Relaxed surfaces of TiSn7O16 (Immm)

Miller indices refer to the conventional cell with roughly a = 6.8 Å, b = 6.8 Å, c = 12.8 Å. A slab's termination, or an adsorbate's site, needn't be the most stable one. Unless it was free, the lattice is the bulk crystal's, which may come from another functional.

A (010) slab (64 O, 28 Sn and 4 Ti atoms), relaxed in r2SCAN:
96
Lattice="6.7004 0 0 0 12.6915 0 0 0 27.3692" pbc="T T F"
O 0 1.477 7.312
O 0 4.722 7.253
O 0 7.969 7.253
O 0 11.215 7.312
Ti 0 0 8.311
Sn 0 6.346 8.392
O 2.072 0 8.501
O 4.628 0 8.501
Sn 0 3.155 8.461
O 2.104 3.163 8.501
O 4.596 3.163 8.501
O 2.104 6.346 8.492
O 4.596 6.346 8.492
Sn 0 9.537 8.461
O 2.104 9.529 8.501
O 4.596 9.529 8.501
Sn 3.35 1.566 8.794
Sn 3.35 4.76 8.829
Sn 3.35 7.932 8.829
Sn 3.35 11.126 8.794
O 0 1.597 9.848
O 0 11.095 9.848
O 0 4.774 9.877
O 0 7.917 9.877
O 3.35 1.604 10.78
O 3.35 4.813 10.812
O 3.35 7.879 10.812
O 3.35 11.087 10.78
Sn 0 1.585 11.853
Sn 0 4.782 11.898
Sn 0 7.91 11.898
Sn 0 11.107 11.853
O 1.316 0 11.956
O 5.384 0 11.956
O 1.311 3.18 12.018
O 5.389 3.18 12.018
O 1.366 6.346 12.013
O 5.334 6.346 12.013
O 1.311 9.511 12.018
O 5.389 9.511 12.018
Sn 3.35 0 12.113
Sn 3.35 3.205 12.128
Sn 3.35 9.486 12.128
Ti 3.35 6.346 12.193
O 3.35 1.592 13.389
O 3.35 4.853 13.377
O 3.35 7.838 13.377
O 3.35 11.1 13.389
O 0 1.493 13.992
O 0 4.754 13.981
O 0 7.937 13.981
O 0 11.199 13.992
Ti 0 0 15.176
Sn 0 3.141 15.241
Sn 0 9.551 15.241
Sn 0 6.346 15.256
O 1.984 0 15.356
O 4.716 0 15.356
O 2.039 3.166 15.351
O 4.662 3.166 15.351
O 2.034 6.346 15.413
O 4.666 6.346 15.413
O 2.039 9.526 15.351
O 4.662 9.526 15.351
Sn 3.35 1.564 15.471
Sn 3.35 4.761 15.516
Sn 3.35 7.93 15.516
Sn 3.35 11.127 15.471
O 0 1.533 16.557
O 0 4.742 16.589
O 0 7.95 16.589
O 0 11.159 16.557
O 3.35 1.571 17.492
O 3.35 4.749 17.521
O 3.35 7.942 17.521
O 3.35 11.12 17.492
Sn 0 1.586 18.54
Sn 0 11.106 18.54
Sn 0 4.78 18.575
Sn 0 7.911 18.575
O 1.246 0 18.877
O 5.454 0 18.877
O 1.246 3.183 18.868
Sn 3.35 3.191 18.908
O 5.454 3.183 18.868
O 1.278 6.346 18.868
O 5.423 6.346 18.868
O 1.246 9.508 18.868
Sn 3.35 9.501 18.908
O 5.454 9.508 18.868
Sn 3.35 0 18.977
Ti 3.35 6.346 19.058
O 3.35 1.624 20.116
O 3.35 4.869 20.057
O 3.35 7.823 20.057
O 3.35 11.068 20.116

A (100) slab (64 O, 28 Sn and 4 Ti atoms), relaxed in r2SCAN:
96
Lattice="6.7078 0 0 0 12.6915 0 0 0 27.4465" pbc="T T F"
O 0 6.346 7.233
O 0 0 7.321
O 0 3.188 7.266
O 0 9.503 7.266
Sn 0 1.611 8.449
Sn 0 4.783 8.426
Sn 0 7.908 8.426
Sn 0 11.08 8.449
O 2.108 1.602 8.56
O 4.6 1.602 8.56
O 2.133 4.836 8.6
O 4.575 4.836 8.6
O 2.133 7.855 8.6
O 4.575 7.855 8.6
O 2.108 11.09 8.56
O 4.6 11.09 8.56
Sn 3.354 0 8.833
Sn 3.354 3.218 8.849
Sn 3.354 9.474 8.849
Ti 3.354 6.346 8.948
O 0 3.164 9.891
O 0 6.346 9.888
O 0 9.528 9.891
O 0 0 9.995
O 3.354 0 10.815
O 3.354 3.165 10.842
O 3.354 6.346 10.752
O 3.354 9.526 10.842
Ti 0 0 11.846
Sn 0 3.138 11.909
Sn 0 6.346 11.903
Sn 0 9.554 11.909
O 1.289 1.508 12.026
O 5.419 1.508 12.026
O 1.317 4.747 12
O 5.391 4.747 12
O 1.317 7.944 12
O 5.391 7.944 12
O 1.289 11.184 12.026
O 5.419 11.184 12.026
Sn 3.354 1.571 12.172
Sn 3.354 4.759 12.197
Sn 3.354 7.933 12.197
Sn 3.354 11.121 12.172
O 3.354 6.346 13.434
O 3.354 0 13.462
O 3.354 3.159 13.457
O 3.354 9.532 13.457
O 0 0 14.013
O 0 3.186 13.99
O 0 6.346 13.985
O 0 9.505 13.99
Sn 0 1.587 15.249
Sn 0 11.104 15.249
Sn 0 4.775 15.274
Sn 0 7.916 15.274
O 2.037 1.598 15.447
O 4.671 1.598 15.447
O 2.065 4.838 15.42
O 4.643 4.838 15.42
O 2.065 7.854 15.42
O 4.643 7.854 15.42
O 2.037 11.093 15.447
O 4.671 11.093 15.447
Sn 3.354 0 15.544
Sn 3.354 3.208 15.538
Sn 3.354 9.483 15.538
Ti 3.354 6.346 15.601
O 0 3.181 16.605
O 0 6.346 16.631
O 0 9.511 16.605
O 0 0 16.695
O 3.354 6.346 17.451
O 3.354 0 17.558
O 3.354 3.182 17.555
O 3.354 9.51 17.555
Ti 0 0 18.498
Sn 0 3.128 18.597
Sn 0 6.346 18.614
Sn 0 9.564 18.597
O 1.221 1.509 18.847
O 5.487 1.509 18.847
O 1.221 11.182 18.847
O 5.487 11.182 18.847
O 1.246 4.744 18.887
O 5.462 4.744 18.887
O 1.246 7.947 18.887
O 5.462 7.947 18.887
Sn 3.354 1.563 19.02
Sn 3.354 4.734 18.997
Sn 3.354 7.957 18.997
Sn 3.354 11.129 19.02
O 3.354 6.346 20.125
O 3.354 0 20.214
O 3.354 3.158 20.181
O 3.354 9.534 20.181

A (110) slab (48 O, 21 Sn and 3 Ti atoms), relaxed in r2SCAN with the first 27 atoms held:
72
Lattice="7.9209 0 0 -2.2467 7.5956 0 0 0 28.4263" pbc="T T F"
O 1.987 2.66 11.595
O 7.189 1.691 12.091
O 4.583 3.615 12.109
O 2.166 5.421 12.109
O -0.417 7.374 12.091
Sn 5.35 1.914 13.012
Ti 2.834 3.794 13.012
Sn 0.318 5.673 13.012
Sn 5.671 7.591 13.012
O 6.085 0.214 13.933
O 3.502 2.167 13.915
O 1.084 3.972 13.915
O -1.521 5.896 13.933
O 3.681 4.927 14.428
O 0.86 1.151 14.455
O 6.241 3.055 14.461
O 1.159 6.852 14.461
Sn 2.678 0.949 15.382
Sn 0.15 2.837 15.382
Sn 5.508 4.752 15.382
Sn 2.994 6.629 15.382
O 4.507 0.73 16.303
O 1.968 2.634 16.309
O -0.579 4.529 16.303
O 4.821 6.454 16.336
O 4.663 3.572 16.831
O 2.102 5.485 16.831
O 4.503 3.296 7.18
O 1.883 5.253 7.18
O 7.156 1.432 7.343
O -0.656 7.269 7.343
Sn 2.864 3.834 8.207
Ti 0.119 0.16 8.269
Sn 5.412 1.895 8.282
Sn 0.282 5.727 8.282
O 6.016 0.089 9.068
O 3.46 2.009 9.112
O 0.945 3.888 9.112
O -1.621 5.794 9.068
O 0.824 1.103 9.733
O 3.668 4.91 9.711
O 6.211 3.001 9.768
O 1.116 6.807 9.768
Sn 5.513 4.746 10.619
Sn 2.987 6.633 10.619
Sn 2.686 0.956 10.66
Sn 0.155 2.847 10.66
O 4.818 6.449 11.533
O 4.515 0.734 11.563
O -0.576 4.538 11.563
O 7.248 1.624 16.855
O -0.498 7.411 16.855
Ti 0.006 0.008 17.747
Sn 5.394 1.869 17.751
Sn 2.833 3.792 17.759
Sn 0.262 5.703 17.751
O 6.144 0.143 18.629
O 3.531 2.059 18.648
O 0.973 3.97 18.648
O -1.605 5.933 18.629
O 0.775 1.037 19.203
O 6.166 2.954 19.284
O 3.618 4.843 19.321
O 1.083 6.751 19.284
Sn 2.704 0.97 20.136
Sn 0.163 2.868 20.136
Sn 5.566 4.816 20.15
Sn 3.04 6.703 20.15
O 4.355 0.534 21.175
O 1.758 2.354 21.205
O -0.723 4.327 21.175
O 4.656 6.232 21.214
